Relaxed structures from a DFT study of Al(CH3CH(CH2)CH3)3 adsorbed on Al-terminated θ-CuAl2(001) precovered with 15.9 Al per nm²

They can include metastable forms and reference structures, such as a clean host or a free molecule. Learned potentials proposed many of the starting structures, and made any amorphous part.

A slab (Al110C12Cu30H27), relaxed in rev-vdW-DF2 with the first 60 atoms held:
179
Lattice="13.5152 0 0 0 13.5152 0 0 0 30" pbc="T T F"
Al 2.275 0.068 6
Al 5.474 0.428 6
Al 13.447 2.275 6
Al 3.131 2.635 6
Al 7.681 2.771 6
Al 10.88 3.131 6
Al 5.338 4.978 6
Al 8.537 5.338 6
Al 13.087 5.474 6
Al 2.771 5.834 6
Al 10.744 7.681 6
Al 0.428 8.041 6
Al 4.978 8.177 6
Al 8.177 8.537 6
Al 2.635 10.384 6
Al 5.834 10.744 6
Al 10.384 10.88 6
Al 0.068 11.24 6
Al 8.041 13.087 6
Al 11.24 13.447 6
Cu 0 0 7.218
Cu 9.461 1.352 7.218
Cu 5.406 2.703 7.218
Cu 1.352 4.055 7.218
Cu 10.812 5.406 7.218
Cu 6.758 6.758 7.218
Cu 2.703 8.109 7.218
Cu 12.164 9.461 7.218
Cu 8.109 10.812 7.218
Cu 4.055 12.164 7.218
Al 3.987 0.924 8.435
Al 7.186 1.284 8.435
Al 11.736 1.419 8.435
Al 1.419 1.779 8.435
Al 9.393 3.627 8.435
Al 12.591 3.987 8.435
Al 3.627 4.122 8.435
Al 6.826 4.482 8.435
Al 1.284 6.33 8.435
Al 4.482 6.69 8.435
Al 9.033 6.826 8.435
Al 12.232 7.186 8.435
Al 6.69 9.033 8.435
Al 9.889 9.393 8.435
Al 0.924 9.529 8.435
Al 4.122 9.889 8.435
Al 12.096 11.736 8.435
Al 1.779 12.096 8.435
Al 6.33 12.232 8.435
Al 9.529 12.591 8.435
Cu 0 0 9.653
Cu 9.461 1.352 9.653
Cu 5.406 2.703 9.653
Cu 1.352 4.055 9.653
Cu 10.812 5.406 9.653
Cu 6.758 6.758 9.653
Cu 2.703 8.109 9.653
Cu 12.164 9.461 9.653
Cu 8.109 10.812 9.653
Cu 4.055 12.164 9.653
Al 2.282 0.072 10.843
Al 5.511 0.441 10.762
Al 7.704 2.796 10.8
Al 10.951 3.108 10.773
Al 5.312 4.965 10.795
Al 13.076 5.479 10.805
Al 2.752 5.817 10.793
Al 0.379 8.015 10.781
Al 4.985 8.182 10.775
Al 8.232 8.512 10.798
Al 2.608 10.394 10.783
Al 5.83 10.736 10.8
Al 10.355 10.865 10.84
Al 0.067 11.255 10.796
Al 8.076 13.103 10.828
Al 11.238 13.426 10.792
Al 0.017 2.252 10.908
Al 3.126 2.644 10.859
Al 8.554 5.362 10.851
Al 10.741 7.681 10.872
Cu 9.501 1.319 12.115
Cu 5.412 2.744 12.136
Cu 10.801 5.439 12.122
Cu 6.746 6.702 12.116
Cu 2.662 8.111 12.091
Cu 12.083 9.464 12.135
Cu 8.088 10.867 12.142
Cu 4.017 12.101 12.143
Cu 0.08 0.012 12.209
Cu 1.363 4.068 12.168
Al 3.944 0.931 12.939
Al 4.361 6.563 12.911
Al 0.895 9.627 12.929
Al 11.966 11.817 12.949
Al 6.327 12.475 12.933
Al 9.418 3.6 13.01
Al 1.087 6.429 13.04
Al 4.234 9.783 13
Al 11.751 1.44 13.102
Al 12.561 3.967 13.053
Al 6.902 4.451 13.112
Al 6.792 8.958 13.059
Al 7.311 1.422 13.214
Al 12.004 7.244 13.328
Al 9.74 9.381 13.313
Al 1.829 12.116 13.347
Al 9.426 12.636 13.338
Al 1.444 1.871 13.434
Al 3.571 4.034 13.354
Al 8.989 6.785 13.367
Al 6.381 6.67 14.733
Al 2.588 8.208 14.728
Al 12.063 9.682 14.747
Al 13.451 0.022 14.847
Al 5.533 2.707 14.827
Al 7.669 10.96 14.768
Al 4.33 11.981 14.805
Al 1.139 4.386 14.884
Al 10.794 5.111 14.869
Al 9.754 1.397 15.018
Al 6.397 0.122 15.41
Al 8.172 3.487 15.367
Al 3.758 5.968 15.411
Al 5.473 9.27 15.364
Al 0.959 10.296 15.434
Al 11.211 12.37 15.423
Al 3.57 1.05 15.501
Al 12.136 2.798 15.473
Al 0.096 6.947 15.552
Al 8.142 8.456 15.581
Al 10.946 7.563 16.085
Al 1.084 2.027 16.279
Al 8.616 5.964 16.297
Al 9.916 10.219 16.316
Al 2.048 12.593 16.268
Al 3.376 3.569 16.368
Al 8.755 12.799 16.424
Al 6.019 4.733 16.622
Al 3.329 10.147 16.649
H 4.57 7.813 17.858
H 4.72 1.004 18.019
H 0.093 10.469 18.212
H 13.158 13.029 18.186
H 6.008 9.807 18.373
H 2.273 8.885 18.545
C 3.255 9.396 18.541
H 5.276 12.214 18.74
C 4.395 8.385 18.794
Al 2.689 12.237 18.792
H 6.97 0.574 18.998
H 11.623 12.741 19.041
C 4.8 0.788 19.107
H 12.076 10.215 19.077
C 5.699 9.094 19.157
C 13.147 10.435 19.218
C 12.702 12.915 19.186
H 6.425 2.239 19.325
H 6.519 8.372 19.292
C 4.528 12.801 19.306
H 2.741 1.474 19.434
H 3.223 10.068 19.424
C 6.218 1.176 19.534
H 3.087 6.824 19.587
H 12.823 0.358 19.716
H 3.97 2.728 19.689
C 3.761 1.654 19.821
H 0.084 9.592 19.765
C 3.999 7.371 19.872
H 4.803 6.634 20.032
C 13.355 11.761 19.951
H 5.582 9.661 20.096
C 1.326 12.036 20.231
H 4.679 12.544 20.374
H 6.358 1.007 20.614
H 3.807 7.878 20.832
H 1.424 12.982 20.802
H 3.751 1.44 20.903
H 1.73 11.254 20.905
H 12.836 11.679 20.926

A slab (Al110C12Cu30H27), relaxed in rev-vdW-DF2 with the first 60 atoms held:
179
Lattice="13.5152 0 0 0 13.5152 0 0 0 30" pbc="T T F"
Al 2.275 0.068 6
Al 5.474 0.428 6
Al 13.447 2.275 6
Al 3.131 2.635 6
Al 7.681 2.771 6
Al 10.88 3.131 6
Al 5.338 4.978 6
Al 8.537 5.338 6
Al 13.087 5.474 6
Al 2.771 5.834 6
Al 10.744 7.681 6
Al 0.428 8.041 6
Al 4.978 8.177 6
Al 8.177 8.537 6
Al 2.635 10.384 6
Al 5.834 10.744 6
Al 10.384 10.88 6
Al 0.068 11.24 6
Al 8.041 13.087 6
Al 11.24 13.447 6
Cu 0 0 7.218
Cu 9.461 1.352 7.218
Cu 5.406 2.703 7.218
Cu 1.352 4.055 7.218
Cu 10.812 5.406 7.218
Cu 6.758 6.758 7.218
Cu 2.703 8.109 7.218
Cu 12.164 9.461 7.218
Cu 8.109 10.812 7.218
Cu 4.055 12.164 7.218
Al 3.987 0.924 8.435
Al 7.186 1.284 8.435
Al 11.736 1.419 8.435
Al 1.419 1.779 8.435
Al 9.393 3.627 8.435
Al 12.591 3.987 8.435
Al 3.627 4.122 8.435
Al 6.826 4.482 8.435
Al 1.284 6.33 8.435
Al 4.482 6.69 8.435
Al 9.033 6.826 8.435
Al 12.232 7.186 8.435
Al 6.69 9.033 8.435
Al 9.889 9.393 8.435
Al 0.924 9.529 8.435
Al 4.122 9.889 8.435
Al 12.096 11.736 8.435
Al 1.779 12.096 8.435
Al 6.33 12.232 8.435
Al 9.529 12.591 8.435
Cu 0 0 9.653
Cu 9.461 1.352 9.653
Cu 5.406 2.703 9.653
Cu 1.352 4.055 9.653
Cu 10.812 5.406 9.653
Cu 6.758 6.758 9.653
Cu 2.703 8.109 9.653
Cu 12.164 9.461 9.653
Cu 8.109 10.812 9.653
Cu 4.055 12.164 9.653
Al 2.282 0.072 10.843
Al 5.511 0.441 10.762
Al 7.704 2.795 10.799
Al 10.952 3.107 10.773
Al 5.312 4.965 10.795
Al 13.076 5.479 10.805
Al 2.753 5.818 10.794
Al 0.38 8.015 10.781
Al 4.986 8.181 10.774
Al 8.233 8.512 10.797
Al 2.608 10.395 10.783
Al 5.831 10.736 10.8
Al 10.355 10.864 10.84
Al 0.067 11.255 10.797
Al 8.077 13.103 10.828
Al 11.238 13.425 10.792
Al 0.018 2.251 10.908
Al 3.127 2.645 10.858
Al 8.555 5.363 10.851
Al 10.741 7.681 10.873
Cu 9.503 1.317 12.115
Cu 5.413 2.744 12.135
Cu 10.802 5.439 12.122
Cu 6.748 6.702 12.116
Cu 2.662 8.113 12.091
Cu 12.083 9.463 12.136
Cu 8.09 10.867 12.143
Cu 4.019 12.101 12.142
Cu 0.081 0.011 12.207
Cu 1.364 4.069 12.167
Al 3.942 0.933 12.937
Al 4.362 6.567 12.913
Al 0.894 9.626 12.932
Al 11.965 11.816 12.95
Al 6.33 12.475 12.932
Al 9.421 3.598 13.011
Al 1.087 6.429 13.04
Al 4.237 9.782 12.998
Al 11.753 1.439 13.102
Al 12.562 3.966 13.052
Al 6.907 4.45 13.108
Al 6.795 8.958 13.06
Al 7.314 1.422 13.213
Al 3.573 4.039 13.349
Al 12.004 7.243 13.329
Al 9.742 9.382 13.316
Al 1.83 12.113 13.343
Al 9.425 12.638 13.345
Al 1.446 1.871 13.429
Al 8.991 6.785 13.367
Al 6.386 6.667 14.732
Al 2.589 8.207 14.729
Al 13.455 0.02 14.843
Al 5.535 2.709 14.819
Al 12.066 9.682 14.75
Al 7.666 10.961 14.771
Al 4.333 11.977 14.8
Al 1.14 4.386 14.883
Al 10.793 5.11 14.87
Al 9.758 1.399 15.02
Al 6.399 0.123 15.408
Al 8.174 3.488 15.367
Al 3.762 5.971 15.414
Al 5.474 9.265 15.364
Al 0.962 10.296 15.438
Al 11.216 12.37 15.426
Al 3.586 1.043 15.505
Al 12.141 2.798 15.472
Al 0.097 6.949 15.551
Al 8.142 8.456 15.585
Al 10.945 7.563 16.084
Al 1.09 2.022 16.273
Al 8.618 5.964 16.3
Al 9.917 10.221 16.317
Al 2.053 12.592 16.265
Al 3.378 3.566 16.356
Al 8.758 12.8 16.422
Al 6.022 4.73 16.621
Al 3.334 10.148 16.648
H 4.595 7.829 17.864
H 4.732 1.034 18.008
H 0.136 10.454 18.244
H 13.183 13.009 18.188
H 6.019 9.83 18.389
H 2.29 8.885 18.546
C 3.267 9.404 18.544
H 5.318 12.237 18.672
C 4.412 8.398 18.8
Al 2.733 12.23 18.78
H 7.003 0.599 18.943
C 4.834 0.798 19.09
H 12.127 10.206 19.122
H 11.66 12.724 19.064
C 5.711 9.114 19.17
C 12.739 12.905 19.195
H 6.453 2.256 19.301
H 6.535 8.396 19.307
C 13.198 10.431 19.253
C 4.577 12.805 19.265
H 3.226 10.071 19.43
C 6.257 1.189 19.498
H 2.776 1.467 19.469
H 3.108 6.831 19.588
H 12.861 0.356 19.71
H 4.005 2.721 19.723
C 3.802 1.645 19.839
H 0.141 9.595 19.806
C 4.016 7.382 19.877
H 4.822 6.649 20.041
C 13.406 11.767 19.968
H 5.588 9.679 20.11
C 1.378 12.053 20.233
H 4.756 12.527 20.324
H 6.415 1.005 20.574
H 3.816 7.888 20.836
H 1.475 13.011 20.784
H 3.815 1.411 20.917
H 1.789 11.287 20.92
H 12.895 11.694 20.948

A slab (Al110C12Cu30H27), relaxed in rev-vdW-DF2 with the first 60 atoms held:
179
Lattice="13.5152 0 0 0 13.5152 0 0 0 30" pbc="T T F"
Al 2.275 0.068 6
Al 5.474 0.428 6
Al 13.447 2.275 6
Al 3.131 2.635 6
Al 7.681 2.771 6
Al 10.88 3.131 6
Al 5.338 4.978 6
Al 8.537 5.338 6
Al 13.087 5.474 6
Al 2.771 5.834 6
Al 10.744 7.681 6
Al 0.428 8.041 6
Al 4.978 8.177 6
Al 8.177 8.537 6
Al 2.635 10.384 6
Al 5.834 10.744 6
Al 10.384 10.88 6
Al 0.068 11.24 6
Al 8.041 13.087 6
Al 11.24 13.447 6
Cu 0 0 7.218
Cu 9.461 1.352 7.218
Cu 5.406 2.703 7.218
Cu 1.352 4.055 7.218
Cu 10.812 5.406 7.218
Cu 6.758 6.758 7.218
Cu 2.703 8.109 7.218
Cu 12.164 9.461 7.218
Cu 8.109 10.812 7.218
Cu 4.055 12.164 7.218
Al 3.987 0.924 8.435
Al 7.186 1.284 8.435
Al 11.736 1.419 8.435
Al 1.419 1.779 8.435
Al 9.393 3.627 8.435
Al 12.591 3.987 8.435
Al 3.627 4.122 8.435
Al 6.826 4.482 8.435
Al 1.284 6.33 8.435
Al 4.482 6.69 8.435
Al 9.033 6.826 8.435
Al 12.232 7.186 8.435
Al 6.69 9.033 8.435
Al 9.889 9.393 8.435
Al 0.924 9.529 8.435
Al 4.122 9.889 8.435
Al 12.096 11.736 8.435
Al 1.779 12.096 8.435
Al 6.33 12.232 8.435
Al 9.529 12.591 8.435
Cu 0 0 9.653
Cu 9.461 1.352 9.653
Cu 5.406 2.703 9.653
Cu 1.352 4.055 9.653
Cu 10.812 5.406 9.653
Cu 6.758 6.758 9.653
Cu 2.703 8.109 9.653
Cu 12.164 9.461 9.653
Cu 8.109 10.812 9.653
Cu 4.055 12.164 9.653
Al 2.283 0.072 10.842
Al 5.511 0.441 10.762
Al 7.705 2.795 10.799
Al 10.953 3.106 10.773
Al 5.312 4.965 10.796
Al 13.076 5.477 10.806
Al 2.753 5.817 10.794
Al 0.379 8.013 10.78
Al 4.985 8.181 10.775
Al 8.232 8.512 10.798
Al 2.609 10.394 10.783
Al 5.831 10.735 10.8
Al 10.355 10.864 10.841
Al 0.068 11.255 10.796
Al 8.077 13.103 10.828
Al 11.239 13.425 10.793
Al 0.018 2.25 10.909
Al 3.127 2.644 10.858
Al 8.555 5.363 10.851
Al 10.74 7.68 10.873
Cu 9.504 1.317 12.115
Cu 5.413 2.743 12.135
Cu 10.801 5.437 12.122
Cu 6.747 6.702 12.117
Cu 2.661 8.112 12.092
Cu 12.083 9.462 12.136
Cu 8.091 10.867 12.143
Cu 4.022 12.1 12.142
Cu 0.081 0.01 12.207
Cu 1.364 4.067 12.167
Al 3.943 0.931 12.94
Al 4.362 6.567 12.913
Al 0.894 9.627 12.928
Al 11.966 11.815 12.95
Al 6.331 12.475 12.932
Al 9.42 3.597 13.011
Al 1.086 6.427 13.04
Al 4.237 9.78 13.002
Al 11.754 1.434 13.106
Al 12.562 3.963 13.052
Al 6.906 4.451 13.11
Al 6.796 8.957 13.061
Al 7.315 1.421 13.212
Al 3.574 4.038 13.348
Al 12.004 7.242 13.328
Al 9.742 9.381 13.317
Al 1.834 12.113 13.338
Al 9.427 12.637 13.344
Al 1.445 1.867 13.43
Al 8.991 6.784 13.368
Al 6.384 6.668 14.734
Al 2.578 8.205 14.728
Al 12.068 9.678 14.749
Al 13.463 0.011 14.847
Al 5.535 2.708 14.818
Al 7.668 10.961 14.772
Al 4.334 11.975 14.801
Al 1.142 4.381 14.881
Al 10.794 5.109 14.87
Al 9.757 1.399 15.02
Al 6.402 0.122 15.408
Al 8.173 3.486 15.368
Al 3.757 5.968 15.411
Al 5.478 9.269 15.368
Al 0.962 10.317 15.426
Al 11.218 12.371 15.425
Al 3.59 1.04 15.508
Al 12.141 2.797 15.473
Al 0.092 6.935 15.551
Al 8.143 8.456 15.588
Al 10.944 7.562 16.084
Al 1.09 2.019 16.273
Al 8.618 5.962 16.299
Al 9.919 10.221 16.314
Al 2.064 12.593 16.28
Al 3.38 3.563 16.36
Al 8.76 12.8 16.423
Al 6.021 4.729 16.62
Al 3.329 10.136 16.643
H 4.525 7.782 17.821
H 4.767 0.943 18.024
H 0.107 10.449 18.216
H 13.203 13.014 18.193
H 5.992 9.73 18.418
H 2.238 8.878 18.517
C 3.228 9.371 18.532
H 5.324 12.144 18.71
C 4.345 8.329 18.771
Al 2.737 12.164 18.792
H 7.024 0.494 18.989
C 4.855 0.712 19.109
H 12.089 10.22 19.084
H 11.671 12.748 19.058
C 5.657 9.001 19.174
C 13.163 10.422 19.223
C 12.753 12.906 19.196
H 6.484 2.158 19.33
H 6.461 8.258 19.299
C 4.582 12.723 19.291
H 3.203 10.017 19.435
C 6.276 1.093 19.532
H 2.799 1.402 19.46
H 2.994 6.772 19.495
H 12.892 0.347 19.725
H 4.035 2.647 19.723
C 3.822 1.572 19.841
C 3.911 7.292 19.812
H 0.086 9.57 19.767
H 4.697 6.534 19.963
C 13.394 11.744 19.957
H 5.538 9.541 20.129
C 1.369 11.997 20.233
H 4.747 12.451 20.353
H 6.419 0.916 20.611
H 3.711 7.774 20.783
H 1.482 12.945 20.797
H 3.82 1.344 20.921
H 1.76 11.214 20.913
H 12.876 11.668 20.933

A slab (Al109Cu30), relaxed in rev-vdW-DF2 with the first 60 atoms held:
139
Lattice="13.5152 0 0 0 13.5152 0 0 0 30" pbc="T T F"
Al 2.275 0.068 6
Al 5.474 0.428 6
Al 13.447 2.275 6
Al 3.131 2.635 6
Al 7.681 2.771 6
Al 10.88 3.131 6
Al 5.338 4.978 6
Al 8.537 5.338 6
Al 13.087 5.474 6
Al 2.771 5.834 6
Al 10.744 7.681 6
Al 0.428 8.041 6
Al 4.978 8.177 6
Al 8.177 8.537 6
Al 2.635 10.384 6
Al 5.834 10.744 6
Al 10.384 10.88 6
Al 0.068 11.24 6
Al 8.041 13.087 6
Al 11.24 13.447 6
Cu 0 0 7.218
Cu 9.461 1.352 7.218
Cu 5.406 2.703 7.218
Cu 1.352 4.055 7.218
Cu 10.812 5.406 7.218
Cu 6.758 6.758 7.218
Cu 2.703 8.109 7.218
Cu 12.164 9.461 7.218
Cu 8.109 10.812 7.218
Cu 4.055 12.164 7.218
Al 3.987 0.924 8.435
Al 7.186 1.284 8.435
Al 11.736 1.419 8.435
Al 1.419 1.779 8.435
Al 9.393 3.627 8.435
Al 12.591 3.987 8.435
Al 3.627 4.122 8.435
Al 6.826 4.482 8.435
Al 1.284 6.33 8.435
Al 4.482 6.69 8.435
Al 9.033 6.826 8.435
Al 12.232 7.186 8.435
Al 6.69 9.033 8.435
Al 9.889 9.393 8.435
Al 0.924 9.529 8.435
Al 4.122 9.889 8.435
Al 12.096 11.736 8.435
Al 1.779 12.096 8.435
Al 6.33 12.232 8.435
Al 9.529 12.591 8.435
Cu 0 0 9.653
Cu 9.461 1.352 9.653
Cu 5.406 2.703 9.653
Cu 1.352 4.055 9.653
Cu 10.812 5.406 9.653
Cu 6.758 6.758 9.653
Cu 2.703 8.109 9.653
Cu 12.164 9.461 9.653
Cu 8.109 10.812 9.653
Cu 4.055 12.164 9.653
Al 5.445 0.455 10.847
Al 7.697 2.796 10.786
Al 10.942 3.102 10.773
Al 5.315 4.964 10.819
Al 13.074 5.488 10.795
Al 2.755 5.826 10.79
Al 0.387 8.027 10.793
Al 4.973 8.202 10.805
Al 8.201 8.515 10.839
Al 2.66 10.393 10.832
Al 5.832 10.728 10.807
Al 10.362 10.841 10.842
Al 0.113 11.241 10.754
Al 8.055 13.102 10.814
Al 11.238 13.399 10.778
Al 2.298 0.094 10.851
Al 0.015 2.258 10.871
Al 3.126 2.637 10.868
Al 8.532 5.367 10.851
Al 10.719 7.67 10.866
Cu 0.057 0.004 12.123
Cu 9.521 1.291 12.103
Cu 5.401 2.709 12.143
Cu 1.355 4.083 12.133
Cu 10.772 5.406 12.114
Cu 6.711 6.721 12.134
Cu 2.647 8.149 12.133
Cu 12.104 9.41 12.131
Cu 8.126 10.842 12.145
Cu 4.069 12.135 12.145
Al 4.31 6.567 12.942
Al 12.033 11.761 12.922
Al 6.398 12.423 12.945
Al 9.353 3.582 12.979
Al 12.561 3.955 13.02
Al 1.105 6.415 13.04
Al 0.901 9.706 12.954
Al 11.771 1.423 13.06
Al 6.679 9.021 13.057
Al 7.335 1.387 13.154
Al 6.846 4.482 13.19
Al 3.916 0.934 13.259
Al 1.438 1.85 13.31
Al 3.567 4.011 13.317
Al 8.971 6.76 13.348
Al 12.008 7.174 13.313
Al 9.775 9.336 13.294
Al 4.105 9.826 13.259
Al 1.863 12.196 13.277
Al 9.504 12.598 13.328
Al 5.552 2.62 14.735
Al 6.32 6.753 14.75
Al 12.151 9.542 14.729
Al 4.4 12.129 14.729
Al 13.5 0.018 14.759
Al 1.157 4.291 14.824
Al 10.795 5.049 14.833
Al 2.374 8.219 14.843
Al 7.796 10.924 14.788
Al 9.799 1.315 14.993
Al 6.707 0.062 15.429
Al 12.19 2.746 15.429
Al 8.187 3.356 15.372
Al 3.625 5.924 15.426
Al 0.853 10.715 15.423
Al 11.379 12.233 15.421
Al 5.671 9.341 15.55
Al 0.067 6.743 15.558
Al 8.235 8.4 15.563
Al 10.979 7.461 16.106
Al 1.141 1.94 16.199
Al 3.424 3.409 16.207
Al 8.6 5.88 16.198
Al 2.204 12.846 16.207
Al 4.332 0.854 16.331
Al 10.041 10.114 16.312
Al 6.033 4.689 16.442
Al 3.355 10.248 16.354
Al 8.981 12.689 16.483
